Relaxed surfaces of WPt3 (Pmmn)

Miller indices refer to the conventional cell with roughly a = 5.5 Å, b = 4.5 Å, c = 4.8 Å. A slab's termination, or an adsorbate's site, needn't be the most stable one. Unless it was free, the lattice is the bulk crystal's, which may come from another functional.

A (001) slab (12 Pt and 4 W atoms), relaxed in RPBE:
16
Lattice="4.6242 0 0 0 5.5525 0 0 0 22.9719" pbc="T T F"
Pt 1.156 0.012 7.54
Pt 1.156 2.764 7.54
Pt 3.468 4.164 8.122
W 3.468 1.388 8.262
W 1.156 4.164 9.812
Pt 1.156 1.388 9.914
Pt 3.468 2.79 10.621
Pt 3.468 5.539 10.621
Pt 1.156 0.014 12.351
Pt 1.156 2.762 12.351
Pt 3.468 4.164 13.058
W 3.468 1.388 13.16
W 1.156 4.164 14.71
Pt 1.156 1.388 14.85
Pt 3.468 2.788 15.431
Pt 3.468 5.541 15.431

A (001) slab with C added as an adsorbate (1 C, 24 Pt and 8 W atoms), relaxed in RPBE with the first 16 atoms held:
33
Lattice="4.6242 5.5525 0 -4.6242 5.5525 0 0 0 22.9719" pbc="T T F"
Pt 1.156 2.764 6.29
Pt -3.468 5.564 6.29
Pt 1.156 5.564 6.29
Pt 1.156 8.317 6.29
Pt -1.156 4.164 6.872
Pt 3.468 4.164 6.872
W -1.156 1.388 7.012
W -1.156 6.941 7.012
W -3.468 4.164 8.562
W 1.156 4.164 8.562
Pt 1.156 1.388 8.664
Pt 1.156 6.941 8.664
Pt -1.156 2.79 9.371
Pt -1.156 5.539 9.371
Pt 3.468 5.539 9.371
Pt -1.156 8.343 9.371
Pt 1.15 2.768 11.08
Pt -3.463 5.566 11.095
Pt 1.15 5.56 11.08
Pt 1.161 8.316 11.095
Pt -1.144 4.164 11.842
Pt -1.13 9.717 11.777
W -1.155 1.396 11.925
W -1.155 6.933 11.925
W 1.084 9.717 13.447
Pt 1.158 1.422 13.513
Pt 1.158 6.907 13.513
W 1.254 4.164 13.553
Pt 3.487 5.534 14.215
Pt -1.137 8.347 14.215
Pt -1.296 2.787 14.284
Pt -1.296 5.542 14.284
C -0.025 4.164 15.021

A (001) slab with C added as an adsorbate (1 C, 24 Pt and 8 W atoms), relaxed in RPBE with the first 16 atoms held:
33
Lattice="4.6242 5.5525 0 -4.6242 5.5525 0 0 0 22.9719" pbc="T T F"
Pt 1.156 2.764 6.29
Pt -3.468 5.564 6.29
Pt 1.156 5.564 6.29
Pt 1.156 8.317 6.29
Pt -1.156 4.164 6.872
Pt 3.468 4.164 6.872
W -1.156 1.388 7.012
W -1.156 6.941 7.012
W -3.468 4.164 8.562
W 1.156 4.164 8.562
Pt 1.156 1.388 8.664
Pt 1.156 6.941 8.664
Pt -1.156 2.79 9.371
Pt -1.156 5.539 9.371
Pt 3.468 5.539 9.371
Pt -1.156 8.343 9.371
Pt 1.146 8.297 11.045
Pt 1.166 2.737 11.144
Pt 1.157 5.544 11.089
Pt -3.469 5.558 11.096
Pt -1.161 4.164 11.816
Pt -1.133 9.738 11.838
W -1.156 6.946 11.908
W 3.439 6.956 11.895
W -3.392 4.124 13.538
W 1.153 4.17 13.468
Pt 1.136 6.97 13.54
Pt 1.174 1.472 13.595
Pt -1.193 2.825 14.219
Pt -1.091 5.555 14.215
Pt -1.121 8.37 14.199
Pt 3.336 5.625 14.274
C -3.96 5.469 14.801

A (001) slab with O added as an adsorbate (1 O, 24 Pt and 8 W atoms), relaxed in RPBE with the first 16 atoms held:
33
Lattice="4.6242 5.5525 0 -4.6242 5.5525 0 0 0 22.9719" pbc="T T F"
Pt 1.156 2.764 6.29
Pt -3.468 5.564 6.29
Pt 1.156 5.564 6.29
Pt 1.156 8.317 6.29
Pt -1.156 4.164 6.872
Pt 3.468 4.164 6.872
W -1.156 1.388 7.012
W -1.156 6.941 7.012
W -3.468 4.164 8.562
W 1.156 4.164 8.562
Pt 1.156 1.388 8.664
Pt 1.156 6.941 8.664
Pt -1.156 2.79 9.371
Pt -1.156 5.539 9.371
Pt 3.468 5.539 9.371
Pt -1.156 8.343 9.371
Pt 1.157 2.766 11.03
Pt 1.157 5.563 11.031
Pt -3.468 5.572 11.145
Pt 1.157 8.309 11.144
Pt -1.12 4.164 11.789
Pt 3.434 4.164 11.79
W -1.156 1.388 11.911
W -1.154 6.941 11.911
W 1.156 9.715 13.439
Pt 1.156 1.541 13.551
Pt 1.156 6.789 13.555
Pt -1.242 2.789 14.196
Pt -1.245 5.54 14.194
Pt 3.557 5.539 14.196
Pt -1.071 8.342 14.198
W 1.156 4.166 14.59
O 1.158 4.167 16.28

A (001) slab (24 Pt and 8 W atoms), relaxed in RPBE with the first 16 atoms held:
32
Lattice="4.6242 5.5525 0 -4.6242 5.5525 0 0 0 22.9719" pbc="T T F"
Pt 1.156 2.764 6.29
Pt -3.468 5.564 6.29
Pt 1.156 5.564 6.29
Pt 1.156 8.317 6.29
Pt -1.156 4.164 6.872
Pt 3.468 4.164 6.872
W -1.156 1.388 7.012
W -1.156 6.941 7.012
W -3.468 4.164 8.562
W 1.156 4.164 8.562
Pt 1.156 1.388 8.664
Pt 1.156 6.941 8.664
Pt -1.156 2.79 9.371
Pt -1.156 5.539 9.371
Pt 3.468 5.539 9.371
Pt -1.156 8.343 9.371
Pt 1.158 2.762 11.1
Pt -3.466 5.567 11.101
Pt 1.158 5.567 11.101
Pt 1.158 8.315 11.101
Pt -1.154 4.165 11.809
Pt -1.154 9.717 11.809
W -1.154 1.389 11.908
W -1.154 6.941 11.908
W -3.466 4.165 13.461
W 1.158 4.165 13.461
Pt -3.466 6.941 13.593
Pt 1.159 6.941 13.593
Pt -1.154 2.789 14.18
Pt -1.153 5.54 14.18
Pt 3.47 5.54 14.18
Pt -1.154 8.342 14.18
